Relaxed surfaces of RhBO3 (R-3c)

Miller indices refer to the conventional cell with roughly a = 4.6 Å, c = 14.5 Å. A slab's termination, or an adsorbate's site, needn't be the most stable one. Unless it was free, the lattice is the bulk crystal's, which may come from another functional.

A (10-14) slab (6 B, 18 O and 6 Rh atoms), relaxed in r2SCAN:
30
Lattice="4.6507 0 0 0 7.2101 0 0 0 21.3008" pbc="T T F"
O 0.704 1.494 7.198
O 3.947 5.099 7.198
B 0.033 2.394 7.934
O 3.286 2.44 7.882
O 1.365 6.045 7.882
B 4.618 5.999 7.934
Rh 2.291 0.637 8.024
Rh 2.36 4.243 8.024
O 0.69 3.285 8.777
O 3.961 6.89 8.777
O 1.639 0.915 9.87
O 3.012 4.52 9.87
Rh 0 0 10.65
B 2.344 1.803 10.65
O 3.702 1.803 10.65
Rh 0 3.605 10.65
O 0.948 5.408 10.65
B 2.307 5.408 10.65
O 1.639 2.69 11.431
O 3.012 6.296 11.431
O 0.69 0.32 12.524
O 3.961 3.925 12.524
Rh 2.291 2.968 13.277
Rh 2.36 6.573 13.277
B 0.033 1.211 13.366
O 3.286 1.165 13.419
O 1.365 4.77 13.419
B 4.618 4.816 13.366
O 0.704 2.111 14.103
O 3.947 5.716 14.103

A (10-14) slab with H2O added as an adsorbate (12 B, 2 H, 37 O and 12 Rh atoms), relaxed in r2SCAN with the first 36 atoms held:
63
Lattice="4.6507 7.2101 0 -4.6507 7.2101 0 0 0 21.3008" pbc="T T F"
O 0.704 1.494 5.948
O -0.704 5.099 5.948
O 0.704 8.704 5.948
O -0.704 12.309 5.948
O -1.365 2.44 6.632
O -3.286 6.045 6.632
O 1.365 6.045 6.632
O -1.365 9.65 6.632
B 0.033 2.394 6.684
B -0.033 5.999 6.684
B 0.033 9.604 6.684
B -0.033 13.209 6.684
Rh -2.291 4.243 6.774
Rh 2.36 4.243 6.774
Rh -2.36 7.848 6.774
Rh 2.291 7.848 6.774
O 0.69 3.285 7.527
O -0.69 6.89 7.527
O 3.961 6.89 7.527
O 0.69 10.495 7.527
O -1.639 4.52 8.62
O -3.012 8.125 8.62
O 1.639 8.125 8.62
O -1.639 11.73 8.62
Rh 0 0 9.4
O -0.948 1.803 9.4
Rh 0 3.605 9.4
B -2.344 5.408 9.4
O 0.948 5.408 9.4
B 2.307 5.408 9.4
Rh 0 7.21 9.4
B -2.307 9.013 9.4
O -0.948 9.013 9.4
B 2.344 9.013 9.4
Rh 0 10.815 9.4
O 0.948 12.618 9.4
O 1.634 2.686 10.185
O -1.639 6.29 10.18
O 3.013 6.295 10.185
O 1.635 9.897 10.182
O -0.686 3.918 11.28
O -3.98 7.541 11.283
O 0.683 7.529 11.284
O -0.71 11.142 11.271
Rh 2.342 6.583 12.03
Rh -2.364 10.194 12.03
Rh 2.282 10.192 12.022
B 0.011 1.239 12.096
B -0.048 4.829 12.119
Rh -2.319 6.585 12.068
B 0.023 8.427 12.12
B -0.044 12.016 12.115
O 1.345 11.985 12.137
O 1.357 4.785 12.173
O -1.372 8.39 12.165
O 3.271 8.396 12.167
O 0.697 2.104 12.879
O -0.712 5.712 12.871
O 0.695 9.336 12.85
O -0.711 12.903 12.89
H -4.011 6.448 13.83
O -3.122 6.875 13.948
H -3.308 7.838 13.965

A (10-14) slab with H2O added as an adsorbate (12 B, 2 H, 37 O and 12 Rh atoms), relaxed in r2SCAN with the first 36 atoms held:
63
Lattice="4.6507 7.2101 0 -4.6507 7.2101 0 0 0 21.3008" pbc="T T F"
O 0.704 1.494 5.948
O -0.704 5.099 5.948
O 0.704 8.704 5.948
O -0.704 12.309 5.948
O -1.365 2.44 6.632
O -3.286 6.045 6.632
O 1.365 6.045 6.632
O -1.365 9.65 6.632
B 0.033 2.394 6.684
B -0.033 5.999 6.684
B 0.033 9.604 6.684
B -0.033 13.209 6.684
Rh -2.291 4.243 6.774
Rh 2.36 4.243 6.774
Rh -2.36 7.848 6.774
Rh 2.291 7.848 6.774
O 0.69 3.285 7.527
O -0.69 6.89 7.527
O 3.961 6.89 7.527
O 0.69 10.495 7.527
O -1.639 4.52 8.62
O -3.012 8.125 8.62
O 1.639 8.125 8.62
O -1.639 11.73 8.62
Rh 0 0 9.4
O -0.948 1.803 9.4
Rh 0 3.605 9.4
B -2.344 5.408 9.4
O 0.948 5.408 9.4
B 2.307 5.408 9.4
Rh 0 7.21 9.4
B -2.307 9.013 9.4
O -0.948 9.013 9.4
B 2.344 9.013 9.4
Rh 0 10.815 9.4
O 0.948 12.618 9.4
O 1.638 2.687 10.188
O -1.635 6.295 10.181
O 3.02 6.286 10.182
O 1.646 9.907 10.174
O -0.674 3.926 11.29
O -3.94 7.527 11.272
O 0.706 7.541 11.265
O -0.674 11.11 11.295
Rh -2.271 6.577 12.028
Rh 2.363 6.565 12.019
Rh -2.345 10.178 12.037
B 0.041 1.185 12.11
B -0.015 4.839 12.105
B 0.058 8.417 12.13
O 3.301 8.36 12.128
Rh 2.322 10.174 12.065
B -0.016 12.02 12.123
O 1.381 4.768 12.181
O -1.343 8.382 12.177
O 1.378 11.985 12.164
O -0.659 5.763 12.83
O 0.696 2.075 12.895
O 0.74 9.276 12.909
O -0.698 12.922 12.854
H -0.647 2.751 13.831
O -1.558 3.135 13.971
H 2.583 9.699 14.48

A (10-14) slab with NH3 added as an adsorbate (12 B, 3 H, 1 N, 36 O and 12 Rh atoms), relaxed in r2SCAN with the first 36 atoms held:
64
Lattice="4.6507 7.2101 0 -4.6507 7.2101 0 0 0 21.3008" pbc="T T F"
O 0.704 1.494 5.948
O -0.704 5.099 5.948
O 0.704 8.704 5.948
O -0.704 12.309 5.948
O -1.365 2.44 6.632
O -3.286 6.045 6.632
O 1.365 6.045 6.632
O -1.365 9.65 6.632
B 0.033 2.394 6.684
B -0.033 5.999 6.684
B 0.033 9.604 6.684
B -0.033 13.209 6.684
Rh -2.291 4.243 6.774
Rh 2.36 4.243 6.774
Rh -2.36 7.848 6.774
Rh 2.291 7.848 6.774
O 0.69 3.285 7.527
O -0.69 6.89 7.527
O 3.961 6.89 7.527
O 0.69 10.495 7.527
O -1.639 4.52 8.62
O -3.012 8.125 8.62
O 1.639 8.125 8.62
O -1.639 11.73 8.62
Rh 0 0 9.4
O -0.948 1.803 9.4
Rh 0 3.605 9.4
B -2.344 5.408 9.4
O 0.948 5.408 9.4
B 2.307 5.408 9.4
Rh 0 7.21 9.4
B -2.307 9.013 9.4
O -0.948 9.013 9.4
B 2.344 9.013 9.4
Rh 0 10.815 9.4
O 0.948 12.618 9.4
O 1.632 2.685 10.183
O -1.648 6.301 10.166
O 3.013 6.293 10.185
O 1.634 9.896 10.183
O -0.699 3.934 11.275
O -3.976 7.535 11.298
O 0.677 7.526 11.288
O -0.703 11.134 11.271
Rh 2.341 6.579 12.029
Rh -2.368 10.195 12.026
Rh 2.284 10.187 12.025
B 0.015 1.234 12.11
B -0.051 4.821 12.127
Rh -2.315 6.583 12.094
B 0.025 8.427 12.124
B -0.051 12.013 12.123
O 1.351 4.783 12.17
O -1.37 8.392 12.18
O 3.272 8.387 12.178
O 1.34 11.981 12.165
O 0.683 2.13 12.868
O -0.714 5.687 12.911
O 0.704 9.323 12.866
O -0.738 12.884 12.894
N -2.953 6.841 13.998
H -3.876 6.404 14.068
H -3.039 7.835 14.2
H -2.283 6.392 14.614

A (10-14) slab (12 B, 36 O and 12 Rh atoms), relaxed in HSE06+D4 with the first 36 atoms held:
60
Lattice="4.6507 7.2101 0 -4.6507 7.2101 0 0 0 21.3008" pbc="T T F"
O 0.704 1.494 5.948
O -0.704 5.099 5.948
O 0.704 8.704 5.948
O -0.704 12.309 5.948
O -1.365 2.44 6.632
O -3.286 6.045 6.632
O 1.365 6.045 6.632
O -1.365 9.65 6.632
B 0.033 2.394 6.684
B -0.033 5.999 6.684
B 0.033 9.604 6.684
B -0.033 13.209 6.684
Rh -2.291 4.243 6.774
Rh 2.36 4.243 6.774
Rh -2.36 7.848 6.774
Rh 2.291 7.848 6.774
O 0.69 3.285 7.527
O -0.69 6.89 7.527
O 3.961 6.89 7.527
O 0.69 10.495 7.527
O -1.639 4.52 8.62
O -3.012 8.125 8.62
O 1.639 8.125 8.62
O -1.639 11.73 8.62
Rh 0 0 9.4
O -0.948 1.803 9.4
Rh 0 3.605 9.4
B -2.344 5.408 9.4
O 0.948 5.408 9.4
B 2.307 5.408 9.4
Rh 0 7.21 9.4
B -2.307 9.013 9.4
O -0.948 9.013 9.4
B 2.344 9.013 9.4
Rh 0 10.815 9.4
O 0.948 12.618 9.4
O 1.639 2.697 10.169
O -1.639 6.302 10.169
O 3.012 6.302 10.169
O 1.639 9.907 10.169
O -0.694 3.928 11.248
O -3.957 7.533 11.248
O 0.694 7.533 11.248
O -0.694 11.138 11.248
Rh -2.289 6.587 11.985
Rh 2.362 6.587 11.985
Rh -2.362 10.193 11.985
Rh 2.289 10.193 11.985
B 0.031 1.225 12.069
B -0.031 4.83 12.069
O 1.367 4.784 12.107
O -1.367 8.389 12.107
B 0.031 8.435 12.069
O 3.284 8.389 12.107
B -0.031 12.04 12.069
O 1.367 11.994 12.107
O 0.707 2.129 12.791
O -0.707 5.734 12.791
O 0.707 9.339 12.791
O -0.707 12.944 12.791

A (10-14) slab with H2O added as an adsorbate (12 B, 2 H, 37 O and 12 Rh atoms), relaxed in HSE06+D4 with the first 36 atoms held:
63
Lattice="4.6507 7.2101 0 -4.6507 7.2101 0 0 0 21.3008" pbc="T T F"
O 0.704 1.494 5.948
O -0.704 5.099 5.948
O 0.704 8.704 5.948
O -0.704 12.309 5.948
O -1.365 2.44 6.632
O -3.286 6.045 6.632
O 1.365 6.045 6.632
O -1.365 9.65 6.632
B 0.033 2.394 6.684
B -0.033 5.999 6.684
B 0.033 9.604 6.684
B -0.033 13.209 6.684
Rh -2.291 4.243 6.774
Rh 2.36 4.243 6.774
Rh -2.36 7.848 6.774
Rh 2.291 7.848 6.774
O 0.69 3.285 7.527
O -0.69 6.89 7.527
O 3.961 6.89 7.527
O 0.69 10.495 7.527
O -1.639 4.52 8.62
O -3.012 8.125 8.62
O 1.639 8.125 8.62
O -1.639 11.73 8.62
Rh 0 0 9.4
O -0.948 1.803 9.4
Rh 0 3.605 9.4
B -2.344 5.408 9.4
O 0.948 5.408 9.4
B 2.307 5.408 9.4
Rh 0 7.21 9.4
B -2.307 9.013 9.4
O -0.948 9.013 9.4
B 2.344 9.013 9.4
Rh 0 10.815 9.4
O 0.948 12.618 9.4
O 1.635 2.691 10.176
O -1.636 6.298 10.161
O 3.012 6.299 10.178
O 1.635 9.903 10.172
O -0.717 11.146 11.245
O -0.694 3.922 11.254
O -3.977 7.547 11.252
O 0.689 7.533 11.259
B 0.009 1.249 12.049
Rh -2.322 6.596 12.029
Rh 2.344 6.594 11.99
Rh -2.367 10.204 11.989
Rh 2.279 10.204 11.984
B -0.047 4.843 12.073
O 1.359 4.797 12.109
O -1.376 8.405 12.108
B 0.019 8.441 12.076
O 3.269 8.406 12.109
B -0.042 12.026 12.069
O 1.345 11.992 12.09
O 0.7 2.119 12.818
O -0.712 5.731 12.809
O 0.696 9.351 12.793
O -0.714 12.921 12.827
H -4.014 6.459 13.776
O -3.132 6.891 13.887
H -3.319 7.848 13.912

A (10-14) slab with NH3 added as an adsorbate (12 B, 3 H, 1 N, 36 O and 12 Rh atoms), relaxed in HSE06+D4 with the first 36 atoms held:
64
Lattice="4.6507 7.2101 0 -4.6507 7.2101 0 0 0 21.3008" pbc="T T F"
O 0.704 1.494 5.948
O -0.704 5.099 5.948
O 0.704 8.704 5.948
O -0.704 12.309 5.948
O -1.365 2.44 6.632
O -3.286 6.045 6.632
O 1.365 6.045 6.632
O -1.365 9.65 6.632
B 0.033 2.394 6.684
B -0.033 5.999 6.684
B 0.033 9.604 6.684
B -0.033 13.209 6.684
Rh -2.291 4.243 6.774
Rh 2.36 4.243 6.774
Rh -2.36 7.848 6.774
Rh 2.291 7.848 6.774
O 0.69 3.285 7.527
O -0.69 6.89 7.527
O 3.961 6.89 7.527
O 0.69 10.495 7.527
O -1.639 4.52 8.62
O -3.012 8.125 8.62
O 1.639 8.125 8.62
O -1.639 11.73 8.62
Rh 0 0 9.4
O -0.948 1.803 9.4
Rh 0 3.605 9.4
B -2.344 5.408 9.4
O 0.948 5.408 9.4
B 2.307 5.408 9.4
Rh 0 7.21 9.4
B -2.307 9.013 9.4
O -0.948 9.013 9.4
B 2.344 9.013 9.4
Rh 0 10.815 9.4
O 0.948 12.618 9.4
O -1.644 6.309 10.146
O 1.633 2.691 10.175
O 3.012 6.298 10.178
O 1.633 9.901 10.174
O -0.705 3.938 11.249
O -0.71 11.139 11.245
O -3.974 7.541 11.267
O 0.681 7.532 11.264
Rh 2.342 6.593 11.989
Rh -2.37 10.207 11.985
Rh 2.279 10.203 11.986
B 0.012 1.246 12.061
B -0.05 4.837 12.082
O 1.353 4.797 12.106
Rh -2.318 6.596 12.054
O -1.374 8.409 12.125
B 0.02 8.443 12.08
O 3.269 8.401 12.117
B -0.049 12.027 12.076
O 1.341 11.99 12.115
O 0.685 2.146 12.806
O 0.704 9.342 12.808
O -0.739 12.907 12.83
O -0.715 5.707 12.85
N -2.968 6.859 13.938
H -3.878 6.398 14.005
H -3.085 7.851 14.125
H -2.297 6.444 14.573
